Relaxed structures from a DFT study of Hf(OEt)4 adsorbed on amorphous SiO2 with 4.1 Si-CH3 per nm²

They can include metastable forms and reference structures, such as a clean host or a free molecule. Learned potentials proposed many of the starting structures, and made any amorphous part.

A slab (C20H68HfO112Si58), relaxed in r2SCAN+rVV10 with the first 68 atoms held:
259
Lattice="16.9037 0 0 -0.0083 17.1644 0 0 0 35" pbc="T T F"
H 10.616 1.342 5
H 2.16 9.924 5
H 2.668 0.668 5.221
H 15.612 7.37 5.189
H 7.798 8.538 5.236
H 11.116 9.251 5.221
H 7.156 15.953 5.189
H 16.245 17.12 5.236
O 8.445 7.943 5.618
O 16.893 16.526 5.618
O 2.127 1.013 5.933
O 10.575 9.595 5.933
O 16.772 5.327 6.092
O 8.316 13.909 6.092
H 2.018 3.974 6.212
H 10.465 12.556 6.212
Si 10.798 1.415 6.449
Si 15.903 6.655 6.436
Si 2.342 9.997 6.449
Si 7.447 15.237 6.436
O 12.301 2.023 6.744
Si 9.534 8.569 6.654
O 3.845 10.605 6.744
Si 1.078 17.151 6.654
H 5.013 0.811 6.884
H 13.46 9.393 6.884
Si 1.007 4.649 7.027
Si 9.455 13.231 7.027
O 9.667 2.399 7.086
O 14.518 6.223 7.147
O 2.218 8.501 7.092
O 1.211 10.981 7.086
O 6.062 14.805 7.147
O 10.665 17.083 7.092
O 10.306 7.273 7.21
O 1.85 15.855 7.21
O 16.693 7.598 7.481
O 8.237 16.18 7.481
O 14.925 2.126 7.704
O 6.469 10.708 7.704
O 0.374 0.865 7.784
O 1.732 5.891 7.81
O 8.822 9.447 7.784
O 10.179 14.474 7.81
O 10.386 4.781 7.875
O 1.93 13.363 7.875
Si 13.327 1.973 8
O 0.263 3.551 7.951
Si 1.32 7.47 7.968
Si 4.871 10.555 8
O 8.71 12.133 7.951
Si 9.767 16.052 7.968
Si 16.445 2.143 8.301
Si 9.608 3.451 8.312
Si 10.825 6.255 8.346
Si 7.989 10.725 8.301
Si 1.152 12.034 8.312
Si 2.369 14.837 8.346
O 13.062 0.506 8.647
O 4.606 9.089 8.647
O 8.096 3.811 8.835
O 16.543 12.393 8.835
O 12.956 3.131 9.101
O 4.5 11.713 9.101
O 10.351 2.717 9.562
O 1.894 11.3 9.562
O 10.039 6.651 9.685
O 1.583 15.233 9.685
Si 5.171 0.886 8.336
Si 13.617 9.472 8.335
O 6.302 2.01 8.481
O 14.747 10.596 8.479
O 12.414 6.217 8.659
Si 14.001 6.535 8.666
O 3.958 14.8 8.659
Si 5.545 15.116 8.666
O 14.177 8.102 8.985
O 5.725 16.682 8.985
O 3.835 1.276 9.174
O 12.283 9.869 9.171
O 1.288 7.886 9.529
O 9.737 16.475 9.527
Si 7.01 2.904 9.596
Si 15.455 11.488 9.595
O 14.892 5.786 9.813
O 6.429 14.366 9.816
O 16.474 1.983 9.901
O 8.016 10.565 9.901
Si 13.231 0.086 10.203
Si 4.776 8.669 10.203
O 5.856 3.768 10.343
O 14.304 12.357 10.341
O 6.218 8.014 10.431
O 14.662 16.592 10.436
O 7.921 1.979 10.583
O 2.094 2.53 10.588
O 16.364 10.558 10.58
O 10.537 11.126 10.579
Si 3.281 1.428 10.691
Si 13.148 2.979 10.711
O 3.576 7.734 10.715
Si 11.723 10.023 10.686
Si 4.688 11.56 10.711
O 12.02 16.319 10.718
O 0.114 4.362 10.82
O 8.553 12.946 10.823
Si 9.482 2.345 10.918
Si 0.534 2.78 10.934
Si 1.021 10.922 10.915
Si 8.978 11.366 10.933
Si 15.48 4.879 11.024
Si 2.004 8.062 10.964
Si 7.016 13.46 11.029
Si 10.448 16.65 10.965
O 13.139 1.425 11.092
O 14.607 3.531 11.063
Si 10.104 7.366 11.129
O 4.676 10.005 11.093
O 6.147 12.109 11.064
Si 1.642 15.944 11.131
O 11.225 8.556 11.211
O 2.776 17.124 11.221
O 8.686 8.07 11.364
O 0.232 16.667 11.356
O 10.182 1.01 11.515
O 1.722 9.587 11.511
O 4.44 2.041 11.685
O 12.124 3.681 11.746
Si 7.142 7.86 11.745
O 12.876 10.64 11.684
O 3.662 12.263 11.744
Si 15.594 16.45 11.746
Si 5.217 3.481 11.813
Si 13.65 12.081 11.807
O 9.381 3.664 11.85
O 0.914 12.239 11.851
O 1.482 7.035 12.075
O 9.914 15.623 12.069
O 10.296 6.198 12.239
O 6.887 6.325 12.181
O 1.809 14.772 12.245
O 15.361 14.912 12.186
O 0.338 2.176 12.407
O 4.2 4.58 12.45
O 8.787 10.753 12.403
O 12.636 13.19 12.434
O 15.345 5.47 12.536
O 6.874 14.049 12.54
O 6.514 3.661 12.8
O 14.94 12.253 12.805
O 15.283 0.435 12.863
Si 9.729 4.833 12.922
O 6.825 9.011 12.862
Si 1.254 13.4 12.932
H 1.929 4.193 13.172
H 10.367 12.79 13.156
H 0.27 4.626 13.301
Si 6.914 5.173 13.32
H 8.704 13.209 13.291
Si 15.352 13.762 13.325
Si 12.182 3.584 13.407
Si 3.718 12.159 13.405
Si 16.152 1.688 13.503
Si 7.696 10.264 13.498
Si 1.729 6.566 13.628
Si 10.146 15.158 13.626
H 13.172 1.318 13.662
H 2.986 9.881 13.699
H 4.741 9.912 13.71
C 9.664 13.381 13.744
H 4.92 16.071 13.653
H 11.419 1.324 13.769
O 15.278 3.021 13.842
C 1.23 4.793 13.755
O 8.429 5.14 13.845
O 6.818 11.592 13.835
H 4.114 0.456 13.857
O 10.803 4.237 13.946
O 13.286 4.634 13.927
Si 14.896 4.616 13.89
O 2.337 12.807 13.946
O 4.823 13.204 13.931
Si 6.435 13.188 13.896
O 16.862 13.692 13.867
C 12.321 1.871 14.05
Si 4.242 5.175 14.01
O 3.337 6.521 14.01
C 3.855 10.445 14.042
Si 12.669 13.782 13.996
O 11.756 15.123 14.007
O 5.784 5.6 14.39
O 14.212 14.207 14.378
H 8.231 16.471 14.413
C 4.514 16.761 14.403
H 16.744 7.893 14.46
H 9.751 0.192 14.611
H 1.36 8.77 14.611
H 2.617 15.747 14.562
C 0.893 7.79 14.728
C 9.278 16.373 14.713
H 0.749 0.252 14.799
H 3.151 3.081 14.828
H 1.223 4.414 14.775
H 9.204 8.826 14.781
H 11.554 11.705 14.826
H 9.659 12.995 14.761
C 0.086 1.09 15.023
C 8.536 9.658 15.017
H 12.379 1.895 15.14
H 9.091 2.531 15.058
H 3.838 10.467 15.135
O 5.569 0.037 15.233
C 3.811 3.848 15.232
C 12.243 12.452 15.216
C 3.429 16.08 15.212
H 0.684 1.883 15.477
H 4.742 3.368 15.543
C 15.412 5.426 15.458
H 14.988 6.431 15.496
H 9.126 10.448 15.485
H 13.169 11.945 15.495
C 6.954 13.98 15.465
H 6.546 14.993 15.513
H 16.478 5.496 15.639
H 7.806 9.301 15.745
H 8.02 14.034 15.652
H 3.826 15.199 15.721
H 16.262 0.749 15.763
H 0.958 7.516 15.782
H 9.307 16.099 15.77
H 3.025 16.767 15.96
C 8.804 2.774 16.088
H 8.653 3.857 16.125
H 3.345 4.261 16.129
H 11.814 12.871 16.128
H 14.96 4.854 16.272
H 6.493 13.404 16.273
O 7.593 2.135 16.387
Hf 6.336 0.763 16.845
H 10.822 2.9 16.822
H 10.091 1.291 16.99
C 9.899 2.364 17.052
H 2.443 2.026 17.154
O 7.216 16.522 17.817
O 4.938 1.503 17.928
H 9.61 2.602 18.078
H 7.947 14.647 18.147
C 2.581 1.859 18.224
H 2.398 0.803 18.43
H 5.458 14.587 18.402
H 4.155 3.316 18.451
C 3.988 2.247 18.634
C 7.415 15.444 18.684
H 1.842 2.453 18.767
C 6.098 14.918 19.222
H 8.061 15.763 19.511
H 4.127 2.077 19.709
H 5.573 15.702 19.77
H 6.262 14.074 19.896

The free adsorbate (C8H20HfO4), relaxed in r2SCAN+rVV10:
33
C8H20HfO4
Hf 0.035 -0.084 -0.387
C 2.808 -2.104 1.559
C 2.094 -2.563 0.302
O 1.126 -1.637 -0.099
H 3.558 -2.837 1.865
H 3.308 -1.149 1.386
H 2.096 -1.974 2.376
H 2.815 -2.704 -0.512
H 1.608 -3.531 0.477
C -1.693 1.976 2.399
C -0.189 1.893 2.22
O 0.152 1.07 1.141
H -2.11 0.984 2.581
H -2.161 2.384 1.502
H -1.946 2.619 3.244
H 0.279 1.498 3.13
H 0.227 2.893 2.049
C 1.493 3.124 -1.987
C 1.176 1.863 -2.769
O 0.659 0.865 -1.937
H 0.592 3.514 -1.511
H 2.228 2.914 -1.207
H 1.899 3.895 -2.645
H 2.081 1.486 -3.26
H 0.447 2.083 -3.559
C -2.731 -2.825 -0.734
C -2.969 -1.334 -0.866
O -1.795 -0.607 -0.647
H -1.988 -3.158 -1.461
H -2.362 -3.066 0.265
H -3.655 -3.381 -0.906
H -3.354 -1.099 -1.866
H -3.728 -1.008 -0.143
